Relaxed structures from a DFT study of BH2 adsorbed on Mo(110) precovered with 7.1 F per nm²

They can include metastable forms and reference structures, such as a clean host or a free molecule. Learned potentials proposed many of the starting structures, and made any amorphous part.

A slab (BF8H2Mo64), relaxed in rev-vdW-DF2 with the first 32 atoms held:
75
Lattice="10.9074 0 0 -3.6358 10.2836 0 0 0 22.5" pbc="T T F"
Mo 0 0 6
Mo 2.727 0 6
Mo 5.454 0 6
Mo 8.181 0 6
Mo -0.909 2.571 6
Mo 1.818 2.571 6
Mo 4.545 2.571 6
Mo 7.272 2.571 6
Mo -1.818 5.142 6
Mo 0.909 5.142 6
Mo 3.636 5.142 6
Mo 6.363 5.142 6
Mo -2.727 7.713 6
Mo 0 7.713 6
Mo 2.727 7.713 6
Mo 5.454 7.713 6
Mo 0.909 1.285 8.226
Mo 3.636 1.285 8.226
Mo 6.363 1.285 8.226
Mo 9.089 1.285 8.226
Mo 0 3.856 8.226
Mo 2.727 3.856 8.226
Mo 5.454 3.856 8.226
Mo 8.181 3.856 8.226
Mo -0.909 6.427 8.226
Mo 1.818 6.427 8.226
Mo 4.545 6.427 8.226
Mo 7.272 6.427 8.226
Mo -1.818 8.998 8.226
Mo 0.909 8.998 8.226
Mo 3.636 8.998 8.226
Mo 6.363 8.998 8.226
Mo 5.475 0.006 10.434
Mo 0.911 5.14 10.442
Mo 9.09 5.119 10.425
Mo -0.006 7.719 10.434
Mo -3.609 10.26 10.447
Mo 2.742 0.004 10.486
Mo -0.885 2.557 10.485
Mo 1.834 2.559 10.509
Mo 4.542 2.575 10.479
Mo 7.282 2.565 10.47
Mo 3.651 5.131 10.467
Mo 6.347 5.137 10.474
Mo 2.741 7.707 10.454
Mo 5.464 7.705 10.508
Mo 8.179 7.698 10.474
Mo 4.569 10.267 10.493
Mo 6.317 1.32 12.59
Mo 0.01 3.869 12.618
Mo 2.637 3.917 12.644
Mo 8.098 3.912 12.613
Mo -0.824 6.381 12.604
Mo 1.884 6.378 12.609
Mo 7.445 6.368 12.597
Mo 0.988 8.966 12.607
Mo 3.64 8.964 12.634
Mo 0.897 1.222 12.672
Mo 3.807 1.194 12.662
Mo 9.268 1.168 12.664
Mo 5.606 3.843 12.728
Mo 4.422 6.416 12.708
Mo -1.776 8.989 12.668
Mo 6.422 9.008 12.676
F 7.589 0.493 14.07
F 1.18 2.915 14.114
F 3.877 2.958 14.069
F 9.306 2.962 14.069
B 0.027 7.705 14.065
F 4.936 8.143 14.114
F 2.148 0.393 14.161
F 7.59 8.043 14.157
F 5.212 5.28 14.277
H -0.618 6.815 14.653
H 0.676 8.582 14.668

A slab (BF8H2Mo64), relaxed in rev-vdW-DF2 with the first 32 atoms held:
75
Lattice="10.9074 0 0 -3.6358 10.2836 0 0 0 22.5" pbc="T T F"
Mo 0 0 6
Mo 2.727 0 6
Mo 5.454 0 6
Mo 8.181 0 6
Mo -0.909 2.571 6
Mo 1.818 2.571 6
Mo 4.545 2.571 6
Mo 7.272 2.571 6
Mo -1.818 5.142 6
Mo 0.909 5.142 6
Mo 3.636 5.142 6
Mo 6.363 5.142 6
Mo -2.727 7.713 6
Mo 0 7.713 6
Mo 2.727 7.713 6
Mo 5.454 7.713 6
Mo 0.909 1.285 8.226
Mo 3.636 1.285 8.226
Mo 6.363 1.285 8.226
Mo 9.089 1.285 8.226
Mo 0 3.856 8.226
Mo 2.727 3.856 8.226
Mo 5.454 3.856 8.226
Mo 8.181 3.856 8.226
Mo -0.909 6.427 8.226
Mo 1.818 6.427 8.226
Mo 4.545 6.427 8.226
Mo 7.272 6.427 8.226
Mo -1.818 8.998 8.226
Mo 0.909 8.998 8.226
Mo 3.636 8.998 8.226
Mo 6.363 8.998 8.226
Mo 5.459 0.007 10.446
Mo 4.561 2.571 10.436
Mo -1.816 5.133 10.415
Mo -0.001 7.716 10.434
Mo 2.731 0.005 10.469
Mo 8.186 0 10.465
Mo 1.835 2.553 10.482
Mo 7.283 2.562 10.521
Mo 10.001 2.561 10.504
Mo 0.927 5.134 10.48
Mo 3.656 5.133 10.481
Mo 6.377 5.129 10.489
Mo -2.709 7.689 10.482
Mo 2.735 7.709 10.456
Mo 5.47 7.692 10.461
Mo -3.616 10.264 10.458
Mo 3.727 1.215 12.642
Mo 0.935 1.258 12.647
Mo 2.874 3.771 12.646
Mo 5.43 3.815 12.637
Mo -0.035 3.896 12.597
Mo 7.391 6.317 12.649
Mo -0.864 6.37 12.634
Mo 1.819 6.463 12.605
Mo 0.99 8.94 12.6
Mo -1.744 9.001 12.65
Mo 3.776 8.957 12.631
Mo 6.376 9.01 12.596
Mo 9.268 1.109 12.696
Mo 6.226 1.308 12.681
Mo 8.254 3.894 12.667
Mo 4.483 6.552 12.655
F 7.485 0.377 14.108
F 9.375 2.81 14.13
F 6.743 3.026 14.102
F 1.249 3.064 14.063
F 2.94 5.464 14.123
F 5.762 5.644 14.086
B -0.019 7.735 14.072
F 7.528 8.108 14.105
F 2.219 0.504 14.167
H -0.638 6.818 14.655
H 0.621 8.603 14.691

A slab (BF8H2Mo64), relaxed in rev-vdW-DF2 with the first 32 atoms held:
75
Lattice="10.9074 0 0 -3.6358 10.2836 0 0 0 22.5" pbc="T T F"
Mo 0 0 6
Mo 2.727 0 6
Mo 5.454 0 6
Mo 8.181 0 6
Mo -0.909 2.571 6
Mo 1.818 2.571 6
Mo 4.545 2.571 6
Mo 7.272 2.571 6
Mo -1.818 5.142 6
Mo 0.909 5.142 6
Mo 3.636 5.142 6
Mo 6.363 5.142 6
Mo -2.727 7.713 6
Mo 0 7.713 6
Mo 2.727 7.713 6
Mo 5.454 7.713 6
Mo 0.909 1.285 8.226
Mo 3.636 1.285 8.226
Mo 6.363 1.285 8.226
Mo 9.089 1.285 8.226
Mo 0 3.856 8.226
Mo 2.727 3.856 8.226
Mo 5.454 3.856 8.226
Mo 8.181 3.856 8.226
Mo -0.909 6.427 8.226
Mo 1.818 6.427 8.226
Mo 4.545 6.427 8.226
Mo 7.272 6.427 8.226
Mo -1.818 8.998 8.226
Mo 0.909 8.998 8.226
Mo 3.636 8.998 8.226
Mo 6.363 8.998 8.226
Mo 3.642 5.134 10.43
Mo 6.36 5.141 10.445
Mo 9.078 5.135 10.432
Mo -0.003 7.708 10.422
Mo -3.616 10.28 10.433
Mo 1.845 10.279 10.435
Mo -0.9 2.568 10.498
Mo 1.833 2.569 10.507
Mo 4.56 2.569 10.499
Mo 7.282 2.569 10.524
Mo 0.912 5.136 10.456
Mo 2.736 7.702 10.455
Mo 5.451 7.706 10.488
Mo 8.173 7.698 10.458
Mo -0.892 10.281 10.492
Mo 4.568 10.281 10.51
Mo -0.034 3.861 12.635
Mo 5.389 3.929 12.648
Mo 1.817 6.342 12.553
Mo -0.903 6.411 12.611
Mo 4.568 6.36 12.604
Mo 1 8.949 12.627
Mo -1.743 9.041 12.579
Mo 6.44 8.984 12.609
Mo 9.309 1.133 12.68
Mo 0.908 1.249 12.667
Mo 3.812 1.177 12.676
Mo 6.371 1.189 12.654
Mo 2.652 3.88 12.667
Mo 8.111 3.959 12.662
Mo 7.356 6.395 12.652
Mo 3.564 8.948 12.699
F 2.175 0.421 14.141
F 7.696 0.422 14.136
F 3.93 2.936 14.101
F 1.216 2.989 14.124
F 6.65 2.953 14.059
F 9.364 3.022 14.097
B 0.016 7.694 14.062
F 4.126 7.655 14.258
F 6.876 7.699 14.258
H -0.638 6.822 14.667
H 0.674 8.571 14.658

A slab (BF8H2Mo64), relaxed in rev-vdW-DF2 with the first 32 atoms held:
75
Lattice="10.9074 0 0 -3.6358 10.2836 0 0 0 22.5" pbc="T T F"
Mo 0 0 6
Mo 2.727 0 6
Mo 5.454 0 6
Mo 8.181 0 6
Mo -0.909 2.571 6
Mo 1.818 2.571 6
Mo 4.545 2.571 6
Mo 7.272 2.571 6
Mo -1.818 5.142 6
Mo 0.909 5.142 6
Mo 3.636 5.142 6
Mo 6.363 5.142 6
Mo -2.727 7.713 6
Mo 0 7.713 6
Mo 2.727 7.713 6
Mo 5.454 7.713 6
Mo 0.909 1.285 8.226
Mo 3.636 1.285 8.226
Mo 6.363 1.285 8.226
Mo 9.089 1.285 8.226
Mo 0 3.856 8.226
Mo 2.727 3.856 8.226
Mo 5.454 3.856 8.226
Mo 8.181 3.856 8.226
Mo -0.909 6.427 8.226
Mo 1.818 6.427 8.226
Mo 4.545 6.427 8.226
Mo 7.272 6.427 8.226
Mo -1.818 8.998 8.226
Mo 0.909 8.998 8.226
Mo 3.636 8.998 8.226
Mo 6.363 8.998 8.226
Mo 5.466 0.001 10.423
Mo -1.813 5.132 10.402
Mo 3.653 5.131 10.447
Mo -0.006 7.72 10.441
Mo -0.895 2.56 10.464
Mo 1.841 2.557 10.514
Mo 4.541 2.561 10.492
Mo 7.26 2.576 10.496
Mo 0.918 5.129 10.453
Mo 6.352 5.135 10.492
Mo 2.744 7.702 10.46
Mo 5.462 7.711 10.502
Mo 8.185 7.697 10.476
Mo -3.612 10.265 10.457
Mo -0.895 10.281 10.485
Mo 4.548 10.278 10.48
Mo 9.244 1.171 12.628
Mo 6.343 1.264 12.637
Mo 8.255 3.848 12.617
Mo -0.078 3.869 12.589
Mo 2.72 3.898 12.638
Mo -0.835 6.372 12.625
Mo 1.893 6.373 12.587
Mo 7.432 6.405 12.559
Mo 0.981 8.966 12.631
Mo 3.631 9.03 12.623
Mo 3.777 1.152 12.652
Mo 0.813 1.26 12.701
Mo 5.48 3.984 12.714
Mo 4.473 6.409 12.725
Mo -1.755 8.998 12.692
Mo 6.428 8.976 12.654
F 7.654 0.478 14.114
F 3.886 2.856 14.088
F 1.207 3.028 14.064
F 6.794 3.02 14.087
B 0.037 7.689 14.084
F 4.894 8.12 14.086
F 2.052 0.392 14.179
F 7.597 8.062 14.155
F 5.188 5.321 14.355
H -0.608 6.805 14.678
H 0.718 8.541 14.685

A slab (F8Mo64), relaxed in rev-vdW-DF2 with the first 32 atoms held:
72
Lattice="10.9074 0 0 -3.6358 10.2836 0 0 0 22.5" pbc="T T F"
Mo 0 0 6
Mo 2.727 0 6
Mo 5.454 0 6
Mo 8.181 0 6
Mo -0.909 2.571 6
Mo 1.818 2.571 6
Mo 4.545 2.571 6
Mo 7.272 2.571 6
Mo -1.818 5.142 6
Mo 0.909 5.142 6
Mo 3.636 5.142 6
Mo 6.363 5.142 6
Mo -2.727 7.713 6
Mo 0 7.713 6
Mo 2.727 7.713 6
Mo 5.454 7.713 6
Mo 0.909 1.285 8.226
Mo 3.636 1.285 8.226
Mo 6.363 1.285 8.226
Mo 9.089 1.285 8.226
Mo 0 3.856 8.226
Mo 2.727 3.856 8.226
Mo 5.454 3.856 8.226
Mo 8.181 3.856 8.226
Mo -0.909 6.427 8.226
Mo 1.818 6.427 8.226
Mo 4.545 6.427 8.226
Mo 7.272 6.427 8.226
Mo -1.818 8.998 8.226
Mo 0.909 8.998 8.226
Mo 3.636 8.998 8.226
Mo 6.363 8.998 8.226
Mo 4.558 2.562 10.438
Mo -1.809 5.14 10.423
Mo 0.005 7.71 10.434
Mo 2.737 7.701 10.447
Mo 1.823 10.282 10.444
Mo 2.728 0.001 10.467
Mo 8.176 -0.001 10.461
Mo 1.834 2.554 10.487
Mo 7.283 2.565 10.513
Mo 9.992 2.565 10.495
Mo 0.931 5.128 10.475
Mo 3.658 5.13 10.483
Mo 6.38 5.131 10.494
Mo -2.709 7.697 10.473
Mo 5.467 7.695 10.464
Mo -3.62 10.267 10.462
Mo 0.952 8.905 12.535
Mo 0.911 1.271 12.622
Mo 2.884 3.747 12.645
Mo 5.425 3.809 12.631
Mo -0.04 3.92 12.61
Mo -0.851 6.404 12.579
Mo 1.799 6.455 12.607
Mo 4.498 6.561 12.649
Mo 3.767 8.952 12.638
Mo 6.36 9.03 12.59
Mo 9.258 1.119 12.697
Mo 3.735 1.192 12.651
Mo 6.218 1.305 12.678
Mo 8.262 3.9 12.668
Mo 7.414 6.326 12.653
Mo -1.708 8.934 12.674
F 2.16 0.424 14.13
F 7.463 0.371 14.111
F 9.371 2.802 14.134
F 6.741 3.029 14.098
F 1.248 3.064 14.062
F 2.932 5.464 14.103
F 5.789 5.664 14.08
F 7.573 8.192 14.105
